Relaxed structures from a DFT study of Mg on Ga's site at the threading mixed (a+c) dislocation in GaN (P63mc)

They can include metastable forms and reference structures, such as a clean host or a free molecule. Learned potentials proposed many of the starting structures, and made any amorphous part.

The defect in the dipole's cell (Ga335MgN336, net moment 1 μB), relaxed in r2SCAN:
672
Lattice="19.2073 -19.3712 2.4399 18.9034 19.3712 -3.2153 0 0 10.3674" pbc="T T T"
N 16.967 11.976 -1.852
N 21.713 9.213 -1.774
N 20.177 11.983 -1.751
N 23.341 11.994 -1.791
N 15.543 14.814 -1.797
N 18.75 14.771 -1.643
N 21.933 14.763 -1.63
Ga 28.042 7.448 -1.51
Ga 13.676 10.177 -1.548
Ga 26.451 10.163 -1.373
N 20.638 17.538 -1.423
N 17.461 17.574 -1.425
Ga 16.899 10.114 -1.266
Ga 15.364 12.968 -1.303
Ga 24.912 7.426 -1.203
Ga 23.3 10.159 -1.179
Ga 24.94 12.916 -1.184
Ga 26.617 4.718 -1.132
Ga 18.549 7.348 -1.138
Ga 21.757 7.388 -1.085
Ga 20.117 10.133 -1.144
Ga 18.579 12.903 -1.121
Ga 21.778 12.908 -1.085
Ga 17.142 15.687 -1
Ga 20.333 4.613 -0.914
Ga 23.507 4.649 -0.942
Ga 20.368 15.673 -0.93
Ga 28.587 2.09 -0.804
Ga 25.45 1.916 -0.705
Ga 19.085 18.449 -0.705
Ga 35.344 0.975 -0.613
Ga 32.206 1.264 -0.618
Ga 19.137 1.824 -0.626
Ga 22.295 1.867 -0.637
Ga 30.318 -0.51 -0.501
Ga 27.338 -0.798 -0.359
N 32.565 4.779 -0.376
Ga 24.205 -0.886 -0.333
N 7.082 4.643 -0.278
Ga 12.849 0.538 -0.126
Ga 34.171 3.783 -0.114
N 10.355 4.577 -0.11
N 8.863 7.401 -0.061
Ga 26.17 -3.633 0.005
Ga 9.883 0.841 0.032
Ga 6.734 0.912 0.042
N 31.143 -4.408 0.071
Ga 3.571 0.919 0.055
N 10.527 10.219 0.103
Ga 29.386 -3.522 0.162
N 12.12 7.326 0.224
Ga 16.787 -3.8 0.315
Ga 5.446 3.696 0.265
Ga 8.655 3.665 0.333
N 29.562 4.793 0.265
N 13.72 4.407 0.408
N 27.982 7.468 0.429
N 13.729 10.171 0.427
Ga 7.211 6.471 0.455
Ga 11.928 3.575 0.56
Ga 10.429 6.415 0.643
N 15.331 7.28 0.595
N 26.407 10.182 0.571
Ga 31.24 -6.27 0.713
N 12.201 -4.773 0.724
Ga 31.197 4.064 0.717
N 24.891 7.418 0.742
N 16.922 10.118 0.7
N 15.393 12.97 0.676
Ga 15.395 -6.589 0.831
N 26.593 4.692 0.81
N 18.567 7.328 0.826
N 20.118 10.133 0.813
N 23.28 10.167 0.772
N 18.584 12.917 0.841
N 24.898 12.946 0.765
N 10.642 -7.438 0.882
N 17.128 4.503 0.928
Ga 29.609 6.603 0.88
N 21.76 7.374 0.869
Ga 12.084 9.207 0.871
N 21.756 12.928 0.869
N 33.504 -1.579 1.035
N 20.361 4.58 1.046
N 23.52 4.623 1.009
Ga 13.674 6.289 1.022
N 17.172 15.733 0.975
N 20.343 15.707 1.027
N 28.641 2.017 1.148
Ga 28.019 9.273 1.058
Ga 13.732 12.031 1.083
N 7.552 -7.388 1.235
Ga 13.843 -4.064 1.184
Mg 33.031 -3.555 1.216
Ga 15.285 9.168 1.197
Ga 12.274 -6.585 1.332
N 9.226 -4.667 1.266
N 35.37 1.049 1.344
N 32.221 1.387 1.315
N 19.166 1.779 1.334
N 22.328 1.834 1.32
N 25.486 1.881 1.254
Ga 26.501 6.536 1.31
Ga 24.879 9.251 1.34
N 19.055 18.498 1.25
N 30.302 -0.505 1.422
N 16.009 1.636 1.352
Ga 28.195 3.847 1.399
Ga 16.953 6.398 1.407
Ga 18.514 9.197 1.409
Ga 16.948 11.98 1.362
Ga 23.343 11.993 1.443
Ga 15.507 14.815 1.431
Ga 10.692 -9.241 1.497
N 6.164 -4.608 1.497
Ga 20.19 6.45 1.549
Ga 23.37 6.481 1.517
Ga 21.718 9.226 1.457
Ga 20.164 11.977 1.475
N 11.202 -1.986 1.563
N 24.232 -0.922 1.621
N 27.351 -0.826 1.591
Ga 15.602 3.51 1.586
Ga 18.725 14.748 1.573
Ga 21.913 14.747 1.599
N 8.061 -1.85 1.684
N 14.762 -1.367 1.703
N 17.899 -1.059 1.72
N 21.075 -0.965 1.657
Ga 18.808 3.651 1.743
Ga 25.132 3.739 1.675
Ga 9.164 -6.505 1.778
Ga 10.83 -3.823 1.848
N 4.901 -1.831 1.763
Ga 35.139 -0.848 1.757
N 12.832 0.569 1.803
Ga 21.994 3.699 1.766
N 34.142 3.876 1.82
Ga 17.442 17.539 1.792
Ga 20.61 17.514 1.803
N 23.014 -3.711 1.935
Ga 32.132 -0.564 1.882
N 19.865 -3.751 2.016
N 26.201 -3.666 1.966
N 3.599 0.944 2.01
N 6.76 0.94 1.996
N 9.899 0.882 1.984
Ga 23.962 0.953 2.036
Ga 27.143 1.055 1.973
Ga 30.361 1.497 2.02
N 23.072 -14.723 2.126
Ga 7.768 -3.708 2.134
N 29.391 -3.484 2.099
Ga 17.667 0.829 2.102
Ga 20.801 0.91 2.074
Ga 33.856 2.02 2.128
N 19.902 -14.72 2.195
N 21.618 -6.489 2.184
N 24.811 -6.459 2.163
Ga 14.653 0.576 2.249
N 5.472 3.721 2.223
N 21.631 -11.98 2.271
N 24.829 -11.967 2.252
N 23.268 -9.226 2.258
N 26.488 -9.193 2.317
N 28.057 -6.386 2.313
N 16.766 -3.884 2.251
Ga 4.635 -3.691 2.257
Ga 29.027 -1.613 2.301
N 8.687 3.7 2.296
N 16.784 -14.656 2.388
N 18.474 -11.969 2.433
N 20.091 -9.248 2.358
N 18.47 -6.54 2.37
Ga 19.549 -1.885 2.435
Ga 22.707 -1.839 2.374
Ga 25.868 -1.786 2.359
Ga 12.878 -1.401 2.405
Ga 9.707 -1.003 2.386
N 7.233 6.489 2.415
Ga 19.612 -18.451 2.533
Ga 16.388 -2.037 2.531
Ga 3.351 -0.923 2.493
Ga 6.523 -0.93 2.453
N 11.961 3.597 2.518
N 31.06 3.768 2.537
N 16.935 -9.258 2.618
N 10.464 6.431 2.609
Ga 21.478 -15.684 2.728
N 31.375 -6.281 2.717
Ga 21.48 -4.624 2.683
Ga 24.646 -4.584 2.654
Ga 11.564 1.7 2.715
Ga 2.049 1.847 2.738
Ga 8.386 1.818 2.727
Ga 5.215 1.851 2.714
Ga 18.34 -15.676 2.843
N 15.333 -11.938 2.753
Ga 23.233 -7.373 2.838
N 15.338 -6.562 2.77
Ga 27.9 -4.479 2.762
N 29.542 6.542 2.819
N 12.119 9.197 2.844
Ga 20.063 -12.919 2.943
Ga 23.224 -12.907 2.854
Ga 21.696 -10.154 2.937
Ga 24.875 -10.124 2.909
Ga 20.085 -7.412 2.947
Ga 26.441 -7.322 2.891
Ga 18.382 -4.686 2.855
Ga 7.1 4.614 2.943
Ga 32.673 4.687 2.874
Ga 28.086 -10.107 3.036
N 13.785 -9.242 3.01
N 13.725 -3.781 3.002
N 13.735 6.297 3.001
N 27.969 9.243 2.999
Ga 18.551 -10.164 3.118
Ga 29.688 -7.256 3.141
Ga 10.36 4.532 3.103
N 13.729 12.057 3.058
Ga 16.939 -12.886 3.18
N 12.203 -11.897 3.199
Ga 16.965 -7.442 3.233
Ga 8.85 7.379 3.154
N 15.312 9.168 3.169
N 12.213 -6.529 3.272
Ga 15.315 -4.724 3.327
N 33.201 -3.494 3.31
N 28.096 3.743 3.341
N 26.447 6.487 3.254
N 24.852 9.232 3.287
Ga 10.487 10.188 3.311
N 16.967 11.989 3.33
Ga 15.412 -10.145 3.447
N 10.636 -9.208 3.438
N 16.98 6.377 3.373
Ga 12.08 7.298 3.434
N 18.529 9.191 3.371
N 21.713 9.213 3.41
N 20.177 11.982 3.433
N 23.342 11.994 3.393
N 15.518 14.837 3.417
Ga 31.627 -4.529 3.535
N 15.539 3.519 3.525
Ga 29.697 4.751 3.51
N 20.181 6.424 3.506
N 23.338 6.446 3.468
N 18.748 14.767 3.537
Ga 13.83 -12.806 3.595
N 25.069 3.679 3.623
Ga 13.759 4.418 3.645
Ga 13.685 10.158 3.645
N 21.933 14.762 3.554
Ga 13.838 -7.447 3.669
N 9.105 -6.464 3.721
N 35.12 -0.805 3.718
N 18.767 3.62 3.702
N 21.946 3.654 3.72
Ga 28.04 7.451 3.673
N 10.736 -3.74 3.784
N 32.102 -0.561 3.824
Ga 15.298 7.289 3.808
Ga 26.45 10.164 3.811
N 20.639 17.537 3.761
N 17.466 17.574 3.754
Ga 12.265 -10.108 3.868
N 27.088 0.976 3.936
Ga 16.901 10.117 3.918
Ga 15.358 12.945 3.891
Ga 12.349 -4.729 3.969
N 20.75 0.86 4.027
N 23.904 0.897 3.993
N 30.289 1.351 3.956
Ga 18.549 7.349 4.046
Ga 24.912 7.425 3.98
Ga 20.118 10.133 4.04
Ga 23.301 10.159 4.005
Ga 24.941 12.916 4
Ga 10.708 -7.417 4.126
N 7.704 -3.659 4.08
N 17.62 0.788 4.052
N 33.847 2.098 4.079
Ga 17.083 4.555 4.142
Ga 26.617 4.717 4.052
Ga 21.758 7.388 4.099
Ga 18.583 12.9 4.068
Ga 21.78 12.907 4.1
N 4.588 -3.651 4.208
Ga 33.482 -1.741 4.24
N 14.617 0.548 4.182
Ga 23.508 4.648 4.242
Ga 17.182 15.7 4.207
N 22.662 -1.891 4.329
N 25.83 -1.845 4.317
N 28.984 -1.769 4.282
N 12.825 -1.327 4.341
N 9.649 -0.951 4.345
Ga 20.334 4.613 4.27
Ga 20.372 15.672 4.255
N 19.501 -1.939 4.39
N 3.305 -0.88 4.448
N 6.468 -0.883 4.409
Ga 28.593 2.088 4.382
N 19.636 -18.418 4.488
Ga 7.577 -7.387 4.475
Ga 9.256 -4.692 4.51
N 16.387 -2.115 4.481
Ga 22.298 1.866 4.547
Ga 25.455 1.913 4.482
Ga 19.092 18.452 4.481
N 21.436 -4.664 4.635
N 24.632 -4.619 4.614
Ga 35.345 0.973 4.56
Ga 32.215 1.262 4.57
Ga 15.986 1.712 4.574
Ga 19.139 1.823 4.558
N 21.497 -15.659 4.681
Ga 6.157 -4.623 4.732
N 27.915 -4.547 4.742
Ga 30.338 -0.521 4.667
N 11.502 1.784 4.673
N 2.003 1.89 4.692
N 5.173 1.892 4.669
N 8.348 1.867 4.683
N 18.347 -15.635 4.792
N 23.233 -12.89 4.808
N 23.215 -7.387 4.793
N 18.308 -4.742 4.799
Ga 11.15 -2.073 4.796
Ga 27.358 -0.811 4.825
N 32.571 4.787 4.809
N 20.057 -12.899 4.893
N 21.682 -10.15 4.888
N 24.88 -10.121 4.867
N 20.041 -7.43 4.895
N 26.444 -7.342 4.855
Ga 8.029 -1.883 4.911
Ga 14.734 -1.285 4.94
Ga 17.88 -0.997 4.942
Ga 21.053 -0.926 4.884
Ga 24.214 -0.888 4.851
N 7.081 4.641 4.905
N 28.107 -10.113 5.001
Ga 4.872 -1.853 4.991
N 16.91 -12.859 5.121
N 18.516 -10.161 5.062
N 29.716 -7.294 5.112
Ga 12.85 0.538 5.057
Ga 34.174 3.785 5.069
N 10.356 4.575 5.074
N 8.861 7.394 5.121
N 16.898 -7.472 5.176
Ga 19.855 -3.711 5.248
Ga 23.001 -3.678 5.163
Ga 26.203 -3.634 5.186
Ga 9.883 0.841 5.216
Ga 3.572 0.919 5.239
Ga 6.735 0.912 5.225
Ga 18.102 -17.5 5.251
N 15.199 -4.814 5.264
N 10.519 10.201 5.283
Ga 19.957 -14.754 5.43
Ga 23.107 -14.752 5.355
N 15.356 -10.16 5.388
Ga 21.619 -6.463 5.416
Ga 24.796 -6.433 5.388
N 31.32 -4.424 5.398
Ga 29.49 -3.578 5.403
Ga 5.446 3.695 5.449
N 29.552 4.8 5.448
N 12.119 7.323 5.408
N 13.762 -12.842 5.535
Ga 21.661 -11.991 5.504
Ga 24.838 -11.978 5.478
Ga 23.274 -9.216 5.488
Ga 26.472 -9.192 5.539
Ga 28.02 -6.383 5.53
Ga 16.789 -3.8 5.498
Ga 8.655 3.664 5.517
Ga 16.861 -14.705 5.629
Ga 20.118 -9.239 5.594
N 13.764 -7.48 5.609
Ga 18.492 -6.511 5.61
N 13.722 4.406 5.593
Ga 7.21 6.468 5.638
N 27.979 7.47 5.613
N 13.723 10.176 5.616
Ga 18.527 -11.987 5.672
Ga 11.928 3.575 5.744
N 12.202 -10.137 5.808
Ga 10.428 6.413 5.826
N 15.33 7.281 5.78
N 26.406 10.183 5.755
Ga 16.984 -9.268 5.86
Ga 31.278 -6.336 5.946
N 12.202 -4.773 5.907
Ga 31.193 4.088 5.892
N 24.891 7.418 5.926
N 16.92 10.118 5.882
N 24.897 12.946 5.949
N 15.379 12.959 5.852
Ga 15.401 -11.973 5.994
Ga 15.396 -6.588 6.015
N 26.593 4.69 5.994
N 18.567 7.328 6.009
N 20.117 10.134 5.997
N 23.279 10.167 5.956
N 18.576 12.918 6.027
N 10.642 -7.437 6.065
N 17.128 4.503 6.112
Ga 29.606 6.608 6.066
N 21.76 7.374 6.053
Ga 12.082 9.204 6.056
N 21.753 12.929 6.053
N 33.494 -1.655 6.215
N 20.362 4.579 6.23
N 23.522 4.622 6.194
Ga 13.674 6.289 6.206
Ga 28.017 9.275 6.242
N 17.15 15.735 6.158
N 20.334 15.706 6.211
Ga 13.843 -9.27 6.254
N 28.647 2.011 6.334
Ga 13.701 12.054 6.276
Ga 12.272 -11.932 6.442
N 7.552 -7.388 6.418
N 9.227 -4.666 6.45
Ga 13.844 -4.063 6.367
N 25.493 1.875 6.44
Ga 15.28 9.174 6.381
N 19.051 18.497 6.435
Ga 12.275 -6.584 6.516
Ga 33.191 -3.532 6.502
N 35.362 1.032 6.52
N 32.236 1.334 6.51
N 16.01 1.637 6.535
N 19.167 1.779 6.518
N 22.331 1.833 6.504
Ga 26.5 6.535 6.494
Ga 24.878 9.251 6.524
N 30.297 -0.544 6.595
Ga 28.195 3.842 6.584
Ga 16.953 6.399 6.591
Ga 18.512 9.198 6.593
Ga 21.717 9.226 6.641
Ga 16.938 11.979 6.551
Ga 23.341 11.993 6.627
Ga 15.477 14.791 6.639
Ga 10.691 -9.24 6.681
N 6.164 -4.608 6.68
N 11.202 -1.986 6.746
Ga 20.19 6.45 6.733
Ga 23.37 6.48 6.701
Ga 20.16 11.978 6.66
N 21.078 -0.966 6.84
N 24.238 -0.924 6.805
N 27.371 -0.852 6.776
Ga 15.6 3.51 6.769
Ga 18.711 14.749 6.766
Ga 21.908 14.748 6.784
N 4.902 -1.831 6.947
N 8.061 -1.85 6.868
N 14.762 -1.366 6.886
N 17.901 -1.058 6.904
Ga 35.156 -0.853 6.944
Ga 18.808 3.652 6.927
Ga 21.995 3.698 6.949
Ga 25.134 3.735 6.859
Ga 9.164 -6.504 6.962
Ga 10.83 -3.823 7.032
N 12.832 0.569 6.987
N 34.142 3.864 7.003
Ga 17.438 17.537 6.987
Ga 20.608 17.514 6.989
N 23.022 -3.711 7.118
N 26.222 -3.672 7.145
Ga 32.118 -0.591 7.073
N 18.053 -17.451 7.205
N 19.868 -3.75 7.199
N 3.599 0.944 7.194
N 6.76 0.94 7.18
N 9.899 0.883 7.167
Ga 23.965 0.951 7.22
Ga 27.152 1.039 7.154
Ga 30.366 1.49 7.199
N 23.072 -14.724 7.309
N 24.811 -6.46 7.346
Ga 7.768 -3.708 7.318
Ga 17.667 0.829 7.286
Ga 20.802 0.91 7.257
Ga 33.857 2.009 7.315
N 19.904 -14.719 7.379
N 24.828 -11.969 7.436
N 23.267 -9.226 7.442
N 21.619 -6.488 7.367
N 16.767 -3.883 7.435
Ga 4.636 -3.691 7.441
N 29.481 -3.557 7.354
Ga 14.653 0.576 7.432
N 5.471 3.72 7.407
N 21.631 -11.98 7.454
N 20.092 -9.247 7.541
N 26.485 -9.199 7.5
N 28.051 -6.405 7.494
Ga 25.872 -1.79 7.542
Ga 29.041 -1.659 7.513
N 8.687 3.7 7.479
N 16.786 -14.654 7.572
N 18.475 -11.968 7.617
N 18.471 -6.539 7.553
Ga 19.55 -1.885 7.618
Ga 22.709 -1.84 7.558
Ga 12.878 -1.401 7.588
Ga 9.707 -1.003 7.569
Ga 6.523 -0.93 7.637
N 7.232 6.487 7.599
Ga 19.614 -18.451 7.715
Ga 16.389 -2.037 7.714
Ga 3.352 -0.923 7.678
N 11.961 3.597 7.702
N 31.063 3.755 7.705
N 16.936 -9.257 7.802
Ga 24.652 -4.585 7.836
N 10.463 6.431 7.793
Ga 21.479 -15.684 7.911
N 15.335 -11.935 7.936
N 31.334 -6.32 7.902
Ga 21.483 -4.624 7.866
Ga 27.893 -4.502 7.949
Ga 11.564 1.7 7.899
Ga 2.049 1.847 7.922
Ga 8.386 1.818 7.91
Ga 5.215 1.85 7.898
Ga 18.341 -15.676 8.026
Ga 23.223 -12.908 8.037
Ga 23.232 -7.373 8.022
N 15.338 -6.561 7.953
Ga 18.384 -4.685 8.038
N 29.545 6.537 8.004
N 12.114 9.2 8.029
Ga 20.063 -12.919 8.127
Ga 21.695 -10.154 8.121
Ga 24.872 -10.127 8.093
Ga 20.085 -7.411 8.131
Ga 26.435 -7.33 8.077
Ga 7.1 4.613 8.127
Ga 32.674 4.678 8.055
Ga 28.081 -10.117 8.22
N 13.785 -9.241 8.194
N 13.726 -3.78 8.185
N 13.733 6.299 8.184
N 27.969 9.242 8.183
N 13.704 12.083 8.247
Ga 18.551 -10.163 8.302
Ga 29.669 -7.285 8.331
Ga 10.36 4.533 8.286
Ga 8.848 7.378 8.339
Ga 16.94 -12.885 8.363
N 12.203 -11.896 8.383
Ga 16.966 -7.441 8.417
N 26.447 6.487 8.438
N 15.305 9.174 8.352
N 12.213 -6.528 8.455
Ga 15.315 -4.723 8.51
Ga 31.314 -4.439 8.523
N 33.104 -3.55 8.451
N 28.097 3.744 8.524
N 24.852 9.232 8.47
Ga 10.482 10.191 8.498
Ga 15.413 -10.143 8.631
N 10.636 -9.208 8.622
N 16.977 6.379 8.556
Ga 12.079 7.301 8.617
N 18.529 9.188 8.555
N 15.537 3.52 8.707
Ga 29.703 4.744 8.693
N 20.181 6.424 8.69
N 23.338 6.447 8.652
Ga 13.833 -12.799 8.78
N 25.068 3.681 8.806
Ga 13.757 4.42 8.828
Ga 13.838 -7.446 8.852
N 9.105 -6.464 8.905
N 35.118 -0.808 8.892
N 18.766 3.62 8.885
N 21.945 3.654 8.903
N 10.736 -3.74 8.967
N 32.081 -0.57 9.004
Ga 15.294 7.293 8.989
Ga 12.265 -10.107 9.052
N 27.079 0.979 9.114
N 30.281 1.351 9.132
Ga 12.349 -4.728 9.153
N 17.618 0.788 9.235
N 20.748 0.86 9.21
N 23.9 0.898 9.176
Ga 10.707 -7.417 9.31
N 7.703 -3.659 9.264
N 33.845 2.091 9.263
Ga 17.081 4.556 9.324
N 4.585 -3.652 9.392
N 14.616 0.548 9.365
N 22.654 -1.891 9.512
N 25.817 -1.843 9.498
N 28.958 -1.743 9.47
Ga 33.48 -1.7 9.471
N 12.824 -1.327 9.524
N 9.648 -0.951 9.529
N 19.498 -1.939 9.573
N 3.303 -0.88 9.632
N 6.467 -0.883 9.592
N 19.636 -18.419 9.671
Ga 7.576 -7.386 9.659
Ga 9.255 -4.691 9.693
N 16.386 -2.115 9.665
N 21.427 -4.666 9.818
N 24.61 -4.622 9.794
Ga 15.985 1.713 9.757
N 21.496 -15.66 9.865
Ga 6.155 -4.622 9.916
N 27.845 -4.552 9.909
N 11.501 1.784 9.857
N 2.002 1.89 9.875
N 5.172 1.892 9.853
N 8.348 1.867 9.867
N 18.345 -15.641 9.976
N 23.232 -12.891 9.992
N 23.209 -7.389 9.976
N 26.434 -7.346 10.04
N 18.305 -4.743 9.983
Ga 11.149 -2.072 9.98
N 20.055 -12.902 10.076
N 21.68 -10.152 10.071
N 24.877 -10.123 10.051
N 20.039 -7.432 10.078
Ga 8.028 -1.883 10.095
Ga 14.732 -1.285 10.124
Ga 17.878 -0.996 10.126
Ga 21.049 -0.926 10.067
N 18.515 -10.163 10.246
N 28.103 -10.117 10.186
Ga 4.871 -1.853 10.175
N 16.909 -12.863 10.305
N 29.69 -7.303 10.302
Ga 22.989 -3.678 10.346
Ga 18.099 -17.506 10.434
N 16.897 -7.473 10.359
N 15.197 -4.814 10.448
Ga 19.85 -3.711 10.432
Ga 23.107 -14.752 10.539
Ga 19.955 -14.757 10.613
N 15.355 -10.163 10.572
Ga 21.616 -6.463 10.6
Ga 24.789 -6.433 10.572
N 13.762 -12.848 10.72
Ga 21.66 -11.992 10.687
Ga 24.837 -11.978 10.662
Ga 23.272 -9.217 10.671
Ga 26.469 -9.193 10.722
Ga 28.005 -6.375 10.712
Ga 16.859 -14.71 10.812
Ga 20.117 -9.241 10.778
N 13.763 -7.481 10.793
Ga 18.491 -6.512 10.794
Ga 18.526 -11.989 10.856
N 12.202 -10.139 10.991
Ga 16.983 -9.269 11.044
Ga 15.4 -11.975 11.179
Ga 13.843 -9.271 11.437
Ga 12.273 -11.934 11.626
N 18.051 -17.454 12.387
